Relaxed surfaces of Hf5Sn3 (P63/mcm)

Miller indices refer to the conventional cell with roughly a = 8.4 Å, c = 5.7 Å. A slab's termination, or an adsorbate's site, needn't be the most stable one. Unless it was free, the lattice is the bulk crystal's, which may come from another functional.

A (0001) slab (20 Hf and 12 Sn atoms), relaxed in r2SCAN:
32
Lattice="8.4069 0 0 -4.2035 7.2806 0 0 0 26.4098" pbc="T T F"
Hf 0 4.854 7.619
Sn 3.361 0.064 8.686
Sn 6.672 2.879 8.686
Sn 2.578 4.338 8.686
Hf 0.914 1.624 9.198
Hf -3.254 5.677 9.198
Hf 2.34 7.26 9.198
Hf 4.203 2.427 10.177
Hf 0 4.854 10.335
Hf -1.024 1.797 11.742
Hf 3.159 5.495 11.742
Hf -2.135 7.269 11.742
Sn 5.086 0.027 11.789
Sn 1.684 2.863 11.789
Sn 5.84 4.391 11.789
Hf 4.203 2.427 13.229
Hf 0 4.854 13.181
Sn -1.637 2.89 14.621
Sn 2.519 4.418 14.621
Sn -0.882 7.253 14.621
Hf 6.339 0.012 14.668
Hf 1.044 1.785 14.668
Hf 5.227 5.484 14.668
Hf 4.203 2.427 16.075
Hf 0 4.854 16.233
Hf 1.863 0.021 17.211
Hf 7.458 1.603 17.211
Hf 3.29 5.657 17.211
Sn 1.625 2.942 17.724
Sn -2.468 4.402 17.724
Sn 0.843 7.217 17.724
Hf 4.203 2.427 18.791

A (0001) slab (20 Hf and 12 Sn atoms), relaxed in r2SCAN with the first 16 atoms held:
32
Lattice="8.4069 0 0 -4.2035 7.2806 0 0 0 24.9836" pbc="T T F"
Sn 3.301 0 10.352
Hf 6.343 0 10.352
Hf 1.032 1.787 10.352
Sn -1.65 2.858 10.352
Sn 2.553 4.422 10.352
Hf -3.172 5.493 10.352
Hf 4.203 2.427 11.779
Hf 0 4.854 11.779
Hf 2.064 0 13.205
Sn 5.106 0 13.205
Hf -1.032 1.787 13.205
Sn 1.65 2.858 13.205
Sn -2.553 4.422 13.205
Hf 3.172 5.493 13.205
Hf 4.203 2.427 14.631
Hf 0 4.854 14.631
Sn 5.092 0 7.313
Sn 1.657 2.871 7.313
Sn -2.546 4.41 7.313
Hf 1.907 0 7.755
Hf -0.953 1.651 7.755
Hf 3.25 5.629 7.755
Hf 4.203 2.427 8.711
Hf 0 4.854 8.711
Hf 6.513 0 15.798
Hf 0.947 1.64 15.798
Hf -3.257 5.641 15.798
Sn 3.359 0 16.259
Sn -1.679 2.909 16.259
Sn 2.524 4.372 16.259
Hf 4.203 2.427 17.405
Hf 0 4.854 17.405
